Relaxed point defects in Ga4GeSb2Se (I-42m)

Each is one defect in a periodic cell, named by the atoms that it adds and removes. Nearby atoms may have rearranged, and its site needn't be the most stable one. Unless it was free, the lattice is the bulk crystal's, which may come from another functional.

One interstitial Ni atom (Ga24Ge6NiSb12Se6, charge +3, atomic moments summing to 0.7 μB), loosely relaxed in r2SCAN:
49
Lattice="2.9741 -8.9223 -5.9519 2.9741 8.9223 -5.9519 8.9223 -2.9741 5.9519" pbc="T T T"
Sb 8.928 -0.007 -8.927
Sb 5.953 -3.045 -8.814
Ga 4.424 1.557 -7.383
Ga 4.375 -4.493 -7.29
Ga 7.514 -1.477 -7.311
Ge 8.923 2.956 -5.952
Se 5.941 -5.979 -5.911
Ge 2.965 -2.985 -5.934
Ge 8.884 -2.989 -5.894
Se 5.924 0.016 -5.927
Se 11.878 -0.021 -5.933
Ga 13.497 -4.393 -4.579
Ga 4.394 -1.568 -4.551
Ga 10.364 -1.58 -4.551
Ga 7.495 1.546 -4.566
Ga 4.444 4.452 -4.624
Ga 4.39 -7.52 -4.533
Ga 7.467 -4.437 -4.523
Sb 2.987 -5.934 -2.965
Sb 5.953 -2.969 -2.965
Sb 2.985 -0.025 -2.955
Sb 5.888 2.947 -2.986
Sb 8.903 -5.969 -2.945
Sb 11.909 -3.013 -2.931
Sb 8.908 -0.034 -2.935
Ga 10.44 1.497 -1.501
Ga 7.285 4.602 -1.494
Ga 10.427 -10.483 -1.372
Ga 7.366 -7.405 -1.38
Ga 10.449 -4.552 -1.391
Ga 4.544 -4.528 -1.408
Ga 7.364 -1.46 -1.365
Ga 1.438 -1.448 -1.404
Ga 4.487 1.414 -1.375
Se 2.992 -2.981 -0.025
Se 8.908 -3.006 0.004
Ge 0.024 0.006 -0.013
Ge 5.942 -0.01 0.013
Ge 11.826 -0.081 0.052
Se 8.879 2.929 0.073
Ni 11.016 2.067 0.801
Ga 10.47 -7.408 1.383
Ga 7.356 -4.545 1.391
Ga 4.516 -1.442 1.404
Ga 10.396 -1.508 1.452
Ga 7.327 1.389 1.451
Sb 8.958 -5.933 2.949
Sb 5.961 -2.979 2.972
Sb 8.889 -0.036 3.014

One interstitial Co atom (CoGa24Ge6Sb12Se6, charge +3, atomic moments summing to 1.9 μB), loosely relaxed in r2SCAN:
49
Lattice="2.9741 -8.9223 -5.9519 2.9741 8.9223 -5.9519 8.9223 -2.9741 5.9519" pbc="T T T"
Sb 5.89 -3.03 -8.948
Sb 8.923 -0.012 -8.882
Sb 5.933 2.947 -8.891
Ga 7.414 -1.546 -7.382
Ga 4.415 1.442 -7.38
Ga 4.465 -4.422 -7.214
Ge 8.873 -2.997 -6.004
Se 5.993 -5.961 -5.873
Ge 3.001 -2.96 -5.881
Se 5.942 -0.025 -5.943
Se 11.894 -0.018 -5.908
Se 5.939 5.954 -5.945
Ga 13.447 -4.38 -4.682
Ga 10.292 -1.597 -4.601
Ga 7.515 1.537 -4.592
Ga 4.386 4.361 -4.62
Ga 4.413 -7.505 -4.53
Ga 7.522 -4.385 -4.519
Ga 4.418 -1.532 -4.494
Co 11.894 -5.943 -3.417
Sb 11.826 -3.053 -2.974
Sb 8.909 -0.031 -2.994
Sb 5.948 2.973 -3.013
Sb 8.981 -5.9 -2.907
Sb 5.96 -2.977 -2.928
Sb 2.984 0.032 -2.936
Ga 10.493 1.37 -1.474
Ga 7.345 4.543 -1.473
Ga 10.441 -10.397 -1.406
Ga 7.431 -7.414 -1.392
Ga 4.502 -4.523 -1.403
Ga 1.45 -1.443 -1.417
Ga 7.393 -1.429 -1.383
Ga 4.534 1.465 -1.398
Ga 10.435 -4.481 -1.252
Ge 11.905 -0.048 -0.057
Se 8.92 2.972 -0.115
Ge 5.966 -5.944 -0.014
Ge 0.044 0.048 -0.04
Ge 5.932 -0.005 -0.008
Se 8.915 -2.923 0.081
Ga 7.365 1.423 1.341
Ga 10.474 -7.392 1.412
Ga 7.369 -4.52 1.383
Ga 4.507 -1.419 1.39
Ga 10.5 -1.382 1.424
Sb 8.926 -5.94 2.987
Sb 5.969 -2.947 2.989
Sb 8.984 0.078 3.035

One interstitial Co atom (CoGa24Ge6Sb12Se6, charge +1, atomic moments summing to 1.9 μB), loosely relaxed in r2SCAN:
49
Lattice="2.9741 -8.9223 -5.9519 2.9741 8.9223 -5.9519 8.9223 -2.9741 5.9519" pbc="T T T"
Sb 5.927 -3.018 -8.943
Sb 8.921 -0.012 -8.92
Sb 5.941 2.964 -8.929
Ga 7.461 -1.543 -7.361
Ga 4.417 1.494 -7.37
Ga 4.439 -4.415 -7.272
Ge 8.888 -2.987 -5.976
Se 5.938 5.94 -5.952
Se 5.98 -5.957 -5.901
Ge 2.987 -2.967 -5.916
Se 5.945 -0.012 -5.945
Se 11.89 -0.01 -5.933
Ga 13.478 -4.365 -4.63
Ga 10.309 -1.572 -4.57
Ga 7.509 1.547 -4.556
Ga 4.394 4.365 -4.582
Ga 4.423 -7.486 -4.513
Ga 7.502 -4.377 -4.513
Ga 4.414 -1.533 -4.515
Co 11.957 -5.906 -3.438
Sb 11.847 -3.015 -2.988
Sb 2.98 0.01 -2.957
Sb 8.914 -0.019 -2.992
Sb 5.948 2.973 -3.004
Sb 8.939 -5.922 -2.94
Sb 5.942 -2.971 -2.947
Ga 10.444 -10.443 -1.395
Ga 7.379 -7.401 -1.384
Ga 4.513 -4.539 -1.396
Ga 1.437 -1.443 -1.408
Ga 7.383 -1.421 -1.387
Ga 4.538 1.442 -1.401
Ga 10.506 1.372 -1.45
Ga 7.339 4.548 -1.442
Ga 10.45 -4.503 -1.324
Se 8.911 2.958 -0.093
Ge 5.962 -5.945 -0.004
Ge 0.051 0.049 -0.032
Ge 5.926 -0.017 0.003
Ge 11.909 -0.041 -0.033
Se 8.914 -2.945 0.051
Ga 10.463 -7.387 1.419
Ga 7.371 -4.522 1.416
Ga 4.503 -1.439 1.422
Ga 10.491 -1.408 1.424
Ga 7.355 1.417 1.383
Sb 8.926 -5.945 2.969
Sb 5.957 -2.964 2.97
Sb 8.959 0.036 3.006

One interstitial Co atom (CoGa24Ge6Sb12Se6, charge -1), loosely relaxed in r2SCAN:
49
Lattice="2.9741 -8.9223 -5.9519 2.9741 8.9223 -5.9519 8.9223 -2.9741 5.9519" pbc="T T T"
Sb 5.849 -3.07 -8.937
Sb 8.9 -0.051 -8.887
Sb 5.949 2.957 -8.916
Ga 7.391 -1.588 -7.357
Ga 4.362 1.564 -7.341
Ga 4.5 -4.464 -7.202
Ge 2.972 -8.899 -5.95
Ge 8.879 -2.982 -5.967
Ge 3.028 -2.996 -5.922
Se 5.918 0.011 -5.938
Se 11.885 0.011 -5.934
Ge 8.9 2.98 -5.923
Se 5.936 5.954 -5.946
Se 6.038 -6.032 -5.837
Ga 13.377 -4.378 -4.625
Ga 10.314 -1.573 -4.557
Ga 4.369 4.392 -4.552
Ga 4.412 -7.534 -4.502
Ga 7.546 -4.424 -4.485
Ga 4.412 -1.554 -4.5
Ga 7.477 1.552 -4.52
Co 12.4 -6.447 -4.062
Sb 5.97 -2.988 -2.951
Sb 11.889 -2.958 -2.989
Sb 8.907 -0.029 -2.999
Sb 5.934 2.998 -2.987
Sb 8.92 -6.004 -2.928
Sb 3.004 0.007 -2.949
Ga 10.481 1.403 -1.468
Ga 7.346 4.604 -1.46
Ga 10.511 -10.379 -1.417
Ga 7.324 -7.385 -1.368
Ga 10.546 -4.592 -1.438
Ga 4.515 -4.526 -1.389
Ga 7.408 -1.456 -1.368
Ga 1.418 -1.407 -1.396
Ga 4.584 1.414 -1.375
Se 8.887 2.939 -0.283
Se 8.96 -3.002 0.01
Ge 5.993 -0.026 0.026
Ge 11.868 0.016 -0.009
Ga 10.497 -7.368 1.42
Ga 7.38 -4.516 1.409
Ga 4.523 -1.413 1.408
Ga 10.491 -1.433 1.419
Ga 7.378 1.464 1.37
Sb 8.945 -5.943 2.959
Sb 5.987 -2.923 2.965
Sb 9.059 0.089 2.998

One interstitial Co atom (CoGa24Ge6Sb12Se6, atomic moments summing to 1.2 μB), loosely relaxed in r2SCAN:
49
Lattice="2.9741 -8.9223 -5.9519 2.9741 8.9223 -5.9519 8.9223 -2.9741 5.9519" pbc="T T T"
Sb 5.84 -3.006 -8.962
Sb 8.912 -0.025 -8.896
Sb 5.932 2.925 -8.886
Ga 7.432 -1.59 -7.375
Ga 4.366 1.442 -7.37
Ga 4.419 -4.377 -7.228
Ge 8.886 -2.999 -5.976
Se 6.008 -5.948 -5.869
Se 5.934 -0.035 -5.938
Se 11.896 -0.014 -5.908
Ge 8.926 2.968 -5.93
Se 5.927 5.944 -5.944
Ge 3.001 -2.979 -5.823
Ga 13.503 -4.332 -4.747
Ga 10.317 -1.613 -4.552
Ga 4.345 4.37 -4.568
Ga 4.448 -7.473 -4.501
Ga 7.537 -4.392 -4.475
Ga 4.424 -1.532 -4.46
Ga 7.488 1.53 -4.547
Co 12.022 -5.884 -3.771
Sb 11.847 -3.114 -3.001
Sb 8.904 -0.045 -2.997
Sb 5.929 2.979 -3.01
Sb 8.96 -5.954 -2.907
Sb 5.954 -2.988 -2.915
Sb 2.988 0.042 -2.949
Ga 10.484 1.375 -1.466
Ga 7.337 4.562 -1.466
Ga 10.477 -10.39 -1.417
Ga 7.372 -7.405 -1.365
Ga 4.504 -4.55 -1.369
Ga 1.452 -1.428 -1.416
Ga 7.386 -1.432 -1.354
Ga 4.546 1.456 -1.37
Ga 10.493 -4.577 -1.293
Se 8.906 2.968 -0.199
Ge 0.093 0.099 -0.063
Ge 5.937 -0.008 0.015
Ge 11.883 -0.043 -0.044
Se 8.918 -2.944 0.064
Ga 7.359 1.463 1.344
Ga 7.367 -4.504 1.419
Ga 4.504 -1.42 1.422
Ga 10.463 -1.383 1.442
Ga 10.475 -7.402 1.471
Sb 8.923 -5.937 2.976
Sb 5.965 -2.934 2.976
Sb 8.963 0.12 3.002

One interstitial Co atom (CoGa24Ge6Sb12Se6, charge +2, atomic moments summing to 1.3 μB), loosely relaxed in r2SCAN:
49
Lattice="2.9741 -8.9223 -5.9519 2.9741 8.9223 -5.9519 8.9223 -2.9741 5.9519" pbc="T T T"
Sb 5.874 -3.037 -8.947
Sb 8.921 -0.016 -8.909
Sb 5.938 2.947 -8.905
Ga 7.42 -1.546 -7.388
Ga 4.412 1.453 -7.386
Ga 4.459 -4.424 -7.199
Ge 8.869 -2.997 -6.01
Se 5.996 -5.959 -5.869
Ge 2.996 -2.966 -5.859
Se 5.939 -0.024 -5.948
Se 11.893 -0.015 -5.917
Se 5.939 5.944 -5.949
Ga 13.453 -4.376 -4.71
Ga 10.293 -1.598 -4.603
Ga 7.511 1.539 -4.586
Ga 4.376 4.355 -4.616
Ga 4.422 -7.491 -4.504
Ga 7.524 -4.379 -4.51
Ga 4.427 -1.529 -4.489
Co 11.94 -5.906 -3.46
Sb 11.823 -3.059 -2.979
Sb 8.912 -0.032 -3.002
Sb 5.944 2.972 -3.018
Sb 8.982 -5.901 -2.905
Sb 5.961 -2.975 -2.924
Sb 2.987 0.026 -2.932
Ga 10.503 1.366 -1.482
Ga 7.335 4.56 -1.481
Ga 10.439 -10.415 -1.408
Ga 7.402 -7.411 -1.392
Ga 4.508 -4.536 -1.398
Ga 1.447 -1.451 -1.412
Ga 7.391 -1.416 -1.378
Ga 4.544 1.46 -1.391
Ga 10.443 -4.486 -1.244
Ge 11.897 -0.052 -0.06
Se 8.908 2.965 -0.136
Ge 5.971 -5.942 -0.011
Ge 5.928 -0.01 0.008
Ge 0.061 0.062 -0.045
Se 8.916 -2.921 0.084
Ga 7.371 1.433 1.347
Ga 10.464 -7.399 1.443
Ga 7.368 -4.519 1.412
Ga 4.498 -1.431 1.416
Ga 10.5 -1.389 1.434
Sb 8.924 -5.938 2.973
Sb 5.964 -2.948 2.964
Sb 8.984 0.079 3.034
